Relaxed structures from a DFT study of H on N's site at the perfect basal screw dislocation in GaN (P63mc)

They can include metastable forms and reference structures, such as a clean host or a free molecule. Learned potentials proposed many of the starting structures, and made any amorphous part.

The defect in the dipole's cell (Ga288HN287, charge +2), relaxed in r2SCAN:
576
Lattice="16.6421 -15.5336 1.5917 16.5744 15.5336 -1.592 0 0 12.7345" pbc="T T T"
N 23.269 7.444 -0.709
Ga 10.373 8.067 -0.607
N 12.212 7.446 -0.463
Ga 21.432 8.1 -0.531
N 21.437 10.047 -0.5
Ga 12.22 10.66 -0.458
N 21.416 4.911 -0.447
Ga 12.222 5.494 -0.414
N 17.742 7.461 -0.415
Ga 15.901 8.092 -0.397
N 15.904 10.041 -0.388
Ga 17.743 10.683 -0.391
N 15.908 4.864 -0.322
Ga 17.738 5.515 -0.34
N 17.737 12.632 -0.31
Ga 15.902 13.264 -0.274
N 12.205 2.263 -0.192
N 17.729 2.274 -0.169
Ga 15.887 2.916 -0.163
N 15.924 -0.32 0.12
N 21.373 -0.322 0.087
Ga 17.74 0.329 0.085
Ga 12.237 0.318 0.171
N 3.861 2.278 0.219
Ga 29.746 2.914 0.208
N 17.763 -2.904 0.314
Ga 15.919 -2.271 0.289
N 12.243 -2.917 0.382
Ga 21.451 -2.282 0.411
N 10.429 -0.322 0.372
N 26.011 2.242 0.363
Ga 10.41 -2.265 0.527
N 10.4 -5.497 0.646
Ga 7.609 2.905 0.568
N 7.612 4.858 0.623
Ga 26.044 5.496 0.61
Ga 23.298 -4.887 0.686
N 23.291 -2.901 0.709
Ga 6.7 -4.84 0.929
Ga 24.229 2.871 0.929
N 24.212 4.819 0.931
Ga 24.201 8.094 0.863
N 27.021 -5.509 0.981
N 6.69 -2.889 0.962
Ga 9.444 5.484 0.976
N 9.433 7.443 0.971
Ga 27.022 -2.295 1.135
N 20.505 7.461 1.078
Ga 13.141 8.08 1.136
N 13.145 10.032 1.135
Ga 20.508 10.684 1.11
Ga 4.856 -2.266 1.178
N 9.393 2.251 1.242
N 13.15 4.858 1.199
Ga 20.502 5.52 1.167
N 14.98 7.451 1.194
Ga 18.664 8.099 1.17
N 18.668 10.045 1.189
Ga 14.985 10.671 1.209
N 28.851 -2.914 1.253
Ga 6.644 0.354 1.323
N 20.493 2.272 1.317
N 18.673 4.869 1.253
Ga 14.983 5.501 1.258
N 14.982 12.622 1.304
Ga 18.663 13.269 1.29
N 4.839 -0.316 1.4
N 26.99 -0.328 1.398
N 14.97 2.268 1.442
Ga 13.134 2.91 1.39
Ga 18.649 2.923 1.399
N 32.537 -0.319 1.486
Ga 1.154 0.329 1.498
Ga 28.879 0.315 1.474
N 14.996 -13.266 1.742
N 18.703 -0.317 1.696
Ga 14.993 0.321 1.694
Ga 20.517 0.342 1.682
Ga 18.68 -12.612 1.765
N 13.174 -0.324 1.778
N 28.808 2.257 1.8
N 18.693 -10.661 1.922
Ga 15.012 -10.031 1.928
N 15.004 -2.911 1.897
Ga 13.165 -2.272 1.947
Ga 18.681 -2.272 1.896
Ga 4.795 2.928 1.851
Ga 27 2.942 1.923
N 13.171 -10.678 1.992
Ga 20.531 -10.025 2.009
N 15.002 -8.083 1.995
Ga 18.687 -7.444 2.013
N 18.691 -5.49 1.998
Ga 15.002 -4.86 1.989
N 20.525 -2.903 2.003
Ga 9.443 0.321 1.955
N 6.591 2.247 2.034
N 20.528 -8.073 2.103
Ga 13.164 -7.445 2.058
N 13.166 -5.5 2.069
Ga 20.526 -4.866 2.076
N 9.46 -8.094 2.224
N 9.461 -2.904 2.16
N 26.988 4.858 2.168
Ga 6.661 5.486 2.206
Ga 24.237 -7.464 2.321
N 24.244 -5.491 2.307
Ga 9.47 -4.851 2.25
Ga 24.24 -2.477 2.331
H 24.299 -0.651 2.363
N 7.633 -5.492 2.498
Ga 7.64 -2.251 2.543
Ga 23.281 5.488 2.535
N 23.274 7.433 2.474
Ga 26.097 -4.904 2.565
N 23.278 2.103 2.641
N 10.389 4.852 2.605
Ga 10.373 8.068 2.581
N 26.075 -2.923 2.689
N 21.456 4.835 2.74
N 12.213 7.447 2.721
Ga 21.437 8.097 2.651
N 21.44 10.044 2.683
Ga 12.227 10.652 2.728
N 3.924 -2.9 2.77
N 7.688 -0.309 2.76
Ga 10.376 2.906 2.831
Ga 12.221 5.494 2.769
Ga 17.741 5.507 2.84
N 17.743 7.454 2.766
Ga 15.902 8.088 2.786
N 15.906 10.038 2.796
Ga 17.745 10.68 2.792
Ga 29.795 -2.28 2.868
Ga 21.443 2.884 2.868
N 15.909 4.862 2.86
N 17.741 12.629 2.874
Ga 15.907 13.263 2.913
Ga 3.904 0.342 3.041
N 12.204 2.262 2.99
N 17.731 2.268 3.007
Ga 15.892 2.913 3.016
N 2.079 -0.315 3.064
N 29.796 -0.326 3.051
Ga 31.631 0.323 3.098
Ga 26.395 0.42 3.07
N 17.756 -13.259 3.335
Ga 15.928 -12.618 3.347
N 15.933 -0.321 3.299
N 21.515 -0.348 3.312
Ga 17.754 0.325 3.258
Ga 12.236 0.317 3.353
Ga 23.329 0.265 3.439
N 3.861 2.278 3.403
Ga 29.754 2.918 3.4
N 15.932 -10.67 3.507
Ga 17.771 -10.027 3.519
N 17.765 -2.906 3.496
Ga 15.922 -2.271 3.471
N 21.461 -10.653 3.603
Ga 12.255 -10.025 3.605
N 17.766 -8.076 3.598
Ga 15.925 -7.444 3.586
N 15.928 -5.495 3.583
Ga 17.763 -4.859 3.58
N 12.242 -2.919 3.565
Ga 21.446 -2.304 3.603
N 10.428 -0.322 3.555
N 26.054 2.253 3.554
N 12.235 -8.083 3.658
Ga 21.455 -7.457 3.712
N 21.456 -5.498 3.689
Ga 12.239 -4.864 3.666
Ga 10.41 -2.265 3.71
Ga 10.396 -7.447 3.803
N 10.4 -5.5 3.829
Ga 7.609 2.905 3.752
N 7.612 4.857 3.808
Ga 26.054 5.495 3.802
N 23.299 -8.086 3.892
Ga 23.293 -4.908 3.893
N 23.274 -2.938 3.894
Ga 24.203 8.093 4.045
Ga 6.702 -4.841 4.112
N 6.691 -2.89 4.145
Ga 24.231 2.882 4.135
N 24.222 4.817 4.113
N 27.022 -5.506 4.167
Ga 9.444 5.483 4.16
N 9.434 7.44 4.156
Ga 27.051 -2.3 4.334
Ga 20.508 5.502 4.329
N 20.508 7.448 4.25
Ga 13.141 8.078 4.322
Ga 18.667 8.093 4.349
N 13.146 10.029 4.323
Ga 20.508 10.684 4.292
N 28.871 -2.93 4.432
Ga 4.856 -2.266 4.362
N 9.393 2.25 4.425
N 13.148 4.858 4.382
N 18.674 4.863 4.433
Ga 14.982 5.5 4.439
N 14.98 7.45 4.377
N 18.67 10.041 4.373
Ga 14.986 10.668 4.393
Ga 6.644 0.354 4.507
N 20.49 2.254 4.494
N 14.987 12.618 4.489
Ga 18.665 13.269 4.474
N 27.138 -0.355 4.596
N 4.839 -0.316 4.583
N 14.969 2.267 4.62
Ga 13.132 2.91 4.571
Ga 18.651 2.917 4.571
N 32.545 -0.32 4.673
Ga 1.16 0.329 4.684
Ga 28.949 0.319 4.698
Ga 20.517 0.326 4.849
N 15.004 -13.264 4.927
Ga 18.681 -12.611 4.949
N 18.702 -0.322 4.869
Ga 14.992 0.32 4.87
N 13.173 -0.324 4.958
N 28.832 2.261 4.992
Ga 4.795 2.928 5.035
N 18.694 -10.66 5.105
Ga 15.015 -10.03 5.112
N 15.005 -2.911 5.078
Ga 13.165 -2.273 5.129
Ga 18.681 -2.276 5.081
Ga 9.443 0.32 5.138
N 13.174 -10.675 5.174
Ga 20.531 -10.024 5.195
N 15.003 -8.082 5.178
Ga 13.165 -7.444 5.243
Ga 18.688 -7.444 5.198
N 18.69 -5.491 5.182
Ga 15.003 -4.86 5.172
N 20.523 -2.906 5.197
N 24.353 -0.341 5.156
N 6.591 2.247 5.218
Ga 27.02 2.925 5.17
N 20.529 -8.072 5.292
N 13.166 -5.499 5.253
Ga 20.525 -4.867 5.266
N 9.461 -2.904 5.343
N 9.463 -8.096 5.41
Ga 9.471 -4.851 5.433
N 26.995 4.854 5.358
Ga 6.662 5.487 5.391
Ga 24.239 -7.465 5.51
N 24.248 -5.502 5.493
Ga 24.264 -2.291 5.47
N 7.634 -5.493 5.68
Ga 26.088 -4.878 5.749
Ga 7.64 -2.251 5.727
Ga 23.272 5.496 5.716
N 23.272 7.44 5.653
N 23.205 2.247 5.835
N 10.388 4.851 5.789
Ga 10.37 8.074 5.763
Ga 21.433 8.096 5.827
N 26.077 -2.917 5.862
N 7.688 -0.309 5.944
N 21.432 4.873 5.925
N 12.21 7.447 5.905
N 17.743 7.455 5.947
N 21.438 10.043 5.865
Ga 12.218 10.658 5.91
N 3.925 -2.9 5.953
Ga 10.376 2.906 6.015
N 15.907 4.862 6.041
Ga 12.22 5.495 5.952
Ga 17.738 5.509 6.016
Ga 15.902 8.089 5.969
N 15.906 10.038 5.981
Ga 17.745 10.68 5.974
Ga 29.799 -2.286 6.057
Ga 26.09 0.318 6.137
Ga 21.393 2.936 6.052
N 17.741 12.629 6.058
Ga 15.908 13.262 6.098
N 2.082 -0.315 6.25
Ga 3.906 0.343 6.226
N 12.204 2.262 6.172
N 17.724 2.27 6.181
Ga 15.885 2.915 6.194
N 29.826 -0.337 6.26
Ga 31.646 0.322 6.296
Ga 17.739 0.326 6.426
N 17.76 -13.258 6.52
Ga 15.933 -12.617 6.533
N 15.923 -0.322 6.476
N 21.447 -0.323 6.512
Ga 12.235 0.317 6.534
Ga 23.223 0.376 6.477
N 3.862 2.278 6.587
Ga 29.763 2.918 6.594
N 15.934 -10.669 6.692
Ga 17.772 -10.026 6.703
N 12.242 -2.918 6.747
N 17.763 -2.907 6.679
Ga 15.92 -2.272 6.654
N 10.427 -0.322 6.737
N 26.007 2.244 6.725
N 21.462 -10.653 6.787
Ga 12.26 -10.026 6.791
N 12.237 -8.083 6.842
N 17.766 -8.075 6.783
Ga 15.926 -7.444 6.77
N 15.927 -5.495 6.767
Ga 12.24 -4.863 6.85
Ga 17.762 -4.86 6.764
Ga 21.461 -2.286 6.786
Ga 21.463 -7.446 6.896
N 21.469 -5.486 6.873
Ga 10.41 -2.265 6.893
Ga 7.61 2.905 6.936
Ga 10.399 -7.443 6.987
N 10.401 -5.497 7.012
N 23.299 -2.888 7.044
N 7.612 4.856 6.991
Ga 26.057 5.509 6.988
N 23.3 -8.088 7.078
Ga 23.307 -4.857 7.058
Ga 24.202 8.097 7.227
N 27.017 -5.503 7.347
Ga 6.701 -4.841 7.295
N 6.691 -2.89 7.329
Ga 24.225 2.941 7.294
N 24.219 4.867 7.297
Ga 9.443 5.487 7.342
N 9.43 7.444 7.338
N 20.501 7.469 7.434
Ga 4.857 -2.266 7.545
Ga 27.036 -2.278 7.502
Ga 20.489 5.531 7.511
Ga 13.139 8.081 7.504
Ga 18.66 8.102 7.532
N 13.143 10.032 7.504
Ga 20.506 10.685 7.474
N 28.86 -2.925 7.614
N 9.394 2.25 7.609
N 13.147 4.859 7.565
N 18.66 4.875 7.616
Ga 14.98 5.502 7.621
N 14.979 7.452 7.56
N 18.667 10.047 7.557
Ga 14.982 10.672 7.574
N 27.055 -0.33 7.697
Ga 6.645 0.354 7.691
N 20.453 2.281 7.681
N 14.979 12.622 7.671
Ga 18.663 13.269 7.658
N 4.839 -0.316 7.768
Ga 28.872 0.316 7.847
N 14.967 2.269 7.802
Ga 13.13 2.911 7.754
Ga 18.62 2.932 7.753
N 32.554 -0.322 7.866
Ga 1.163 0.33 7.871
Ga 20.437 0.352 8.01
N 15.012 -13.264 8.115
Ga 18.683 -12.61 8.134
N 13.169 -0.324 8.14
N 18.654 -0.323 8.051
Ga 14.986 0.321 8.05
N 28.812 2.262 8.167
Ga 4.796 2.929 8.218
N 18.696 -10.659 8.289
Ga 15.017 -10.028 8.298
N 15.003 -2.912 8.261
Ga 13.163 -2.272 8.312
Ga 18.679 -2.277 8.263
Ga 9.444 0.321 8.322
Ga 26.989 2.907 8.325
N 13.178 -10.673 8.361
Ga 20.533 -10.02 8.377
N 15.004 -8.081 8.362
Ga 13.165 -7.445 8.428
Ga 18.69 -7.441 8.381
N 13.166 -5.499 8.437
N 18.695 -5.487 8.365
Ga 15.001 -4.861 8.355
Ga 20.532 -4.859 8.446
N 20.528 -2.897 8.38
N 24.347 -0.323 8.364
N 6.591 2.247 8.402
N 20.532 -8.067 8.474
N 9.462 -2.902 8.526
N 26.989 4.846 8.538
N 9.465 -8.084 8.593
Ga 9.471 -4.849 8.617
Ga 6.663 5.49 8.572
Ga 24.237 -7.449 8.69
N 24.243 -5.483 8.671
Ga 24.255 -2.266 8.657
N 23.267 7.457 8.838
N 7.633 -5.489 8.863
Ga 26.086 -4.864 8.927
Ga 7.641 -2.251 8.91
Ga 23.264 5.516 8.902
Ga 10.371 8.074 8.942
N 26.072 -2.906 9.044
N 23.168 2.333 8.977
N 10.389 4.853 8.972
Ga 21.429 8.107 9.013
N 21.437 10.052 9.049
N 3.924 -2.899 9.136
N 7.689 -0.309 9.127
N 21.416 4.909 9.107
Ga 12.221 5.496 9.136
N 12.211 7.448 9.088
N 17.74 7.463 9.132
Ga 12.217 10.661 9.09
Ga 29.789 -2.278 9.233
Ga 10.377 2.907 9.199
Ga 21.348 2.986 9.227
N 15.902 4.866 9.226
Ga 17.73 5.518 9.203
Ga 15.898 8.093 9.152
N 15.902 10.042 9.164
Ga 17.741 10.684 9.158
N 17.735 12.633 9.241
Ga 26.06 0.312 9.295
Ga 15.899 13.264 9.279
N 2.082 -0.315 9.438
N 29.794 -0.327 9.417
Ga 3.906 0.343 9.411
Ga 23.064 0.479 9.401
N 12.206 2.263 9.358
N 17.712 2.275 9.37
Ga 15.876 2.918 9.381
Ga 31.621 0.322 9.468
Ga 17.713 0.33 9.614
N 17.762 -13.257 9.705
Ga 15.935 -12.616 9.72
N 15.905 -0.323 9.661
N 21.39 -0.308 9.677
Ga 12.237 0.318 9.72
Ga 15.916 -2.273 9.837
N 3.862 2.278 9.771
Ga 29.749 2.915 9.767
N 15.936 -10.668 9.877
Ga 17.773 -10.025 9.887
Ga 17.762 -4.86 9.945
N 12.243 -2.917 9.932
N 17.76 -2.908 9.861
N 10.429 -0.321 9.922
N 25.986 2.242 9.905
N 21.462 -10.652 9.97
Ga 12.253 -10.031 9.975
N 12.235 -8.085 10.026
N 17.767 -8.074 9.966
Ga 15.926 -7.444 9.954
N 15.927 -5.494 9.95
Ga 12.24 -4.861 10.034
Ga 21.463 -2.279 9.971
Ga 21.465 -7.441 10.078
N 21.473 -5.48 10.056
Ga 10.411 -2.265 10.077
Ga 7.61 2.906 10.119
Ga 10.399 -7.439 10.171
N 10.401 -5.494 10.196
Ga 23.309 -4.841 10.24
N 7.612 4.858 10.174
Ga 26.053 5.507 10.164
N 23.301 -8.085 10.258
N 23.306 -2.863 10.251
Ga 24.201 8.097 10.414
N 27.018 -5.504 10.525
Ga 6.701 -4.84 10.479
N 6.691 -2.889 10.512
Ga 24.216 2.943 10.463
N 24.214 4.871 10.475
Ga 9.444 5.487 10.525
N 9.432 7.445 10.52
N 20.498 7.481 10.622
Ga 4.856 -2.266 10.729
Ga 27.029 -2.274 10.681
Ga 20.481 5.547 10.702
N 14.979 7.453 10.745
Ga 13.139 8.082 10.687
Ga 18.657 8.107 10.718
N 13.14 10.035 10.688
N 18.665 10.052 10.74
Ga 20.506 10.686 10.66
N 28.856 -2.921 10.796
N 9.394 2.251 10.793
N 13.149 4.858 10.75
N 18.656 4.881 10.799
Ga 14.981 5.503 10.809
Ga 14.981 10.673 10.759
Ga 18.662 13.27 10.84
N 27.043 -0.325 10.877
Ga 6.646 0.355 10.874
N 20.445 2.293 10.863
Ga 13.132 2.911 10.941
Ga 18.611 2.939 10.94
N 14.972 12.625 10.856
N 4.841 -0.316 10.952
N 32.534 -0.319 11.045
Ga 28.858 0.318 11.011
N 14.97 2.27 10.994
Ga 1.151 0.329 11.053
N 18.633 -0.324 11.23
Ga 14.99 0.321 11.244
Ga 20.401 0.364 11.193
N 15.002 -13.264 11.294
Ga 18.683 -12.611 11.318
N 13.172 -0.323 11.329
N 28.805 2.262 11.346
N 15.004 -2.911 11.448
Ga 18.674 -2.277 11.444
Ga 4.796 2.929 11.402
N 13.174 -10.675 11.544
N 18.695 -10.659 11.474
Ga 15.013 -10.03 11.481
N 15.003 -8.082 11.546
N 18.692 -5.488 11.549
Ga 15.002 -4.86 11.54
Ga 13.164 -2.271 11.498
Ga 9.445 0.321 11.506
Ga 26.981 2.906 11.49
Ga 20.533 -10.021 11.559
Ga 13.164 -7.446 11.611
Ga 18.689 -7.442 11.564
N 13.166 -5.5 11.621
Ga 20.528 -4.862 11.624
N 20.524 -2.9 11.557
N 6.592 2.248 11.585
N 20.531 -8.068 11.653
N 9.462 -2.902 11.711
N 26.983 4.844 11.719
N 9.463 -8.084 11.775
Ga 9.47 -4.849 11.802
Ga 6.662 5.488 11.755
Ga 24.238 -7.454 11.868
N 24.246 -5.486 11.851
Ga 24.28 -2.285 11.883
N 24.435 -0.391 11.874
N 7.633 -5.489 12.049
Ga 26.095 -4.88 12.109
Ga 7.64 -2.251 12.094
N 23.171 2.347 12.135
Ga 23.269 5.499 12.09
N 26.095 -2.932 12.237
N 10.389 4.853 12.156
N 3.923 -2.898 12.32
N 7.689 -0.308 12.312
Ga 29.78 -2.282 12.413
Ga 10.377 2.907 12.383
Ga 21.35 2.993 12.407
Ga 26.087 0.322 12.505
Ga 23.004 0.498 12.474
N 2.079 -0.315 12.616
N 29.765 -0.327 12.601
Ga 3.904 0.342 12.592
Ga 31.61 0.32 12.651
N 17.756 -13.259 12.887
Ga 15.928 -12.619 12.9
N 15.933 -10.67 13.06
Ga 17.771 -10.026 13.07
N 17.766 -8.076 13.149
Ga 15.925 -7.444 13.137
N 15.928 -5.494 13.134
Ga 17.763 -4.858 13.131
N 21.462 -10.652 13.153
Ga 12.248 -10.033 13.156
N 12.233 -8.087 13.21
N 21.463 -5.49 13.237
Ga 12.24 -4.863 13.217
Ga 21.459 -7.452 13.261
N 23.301 -8.084 13.44
Ga 10.397 -7.443 13.354
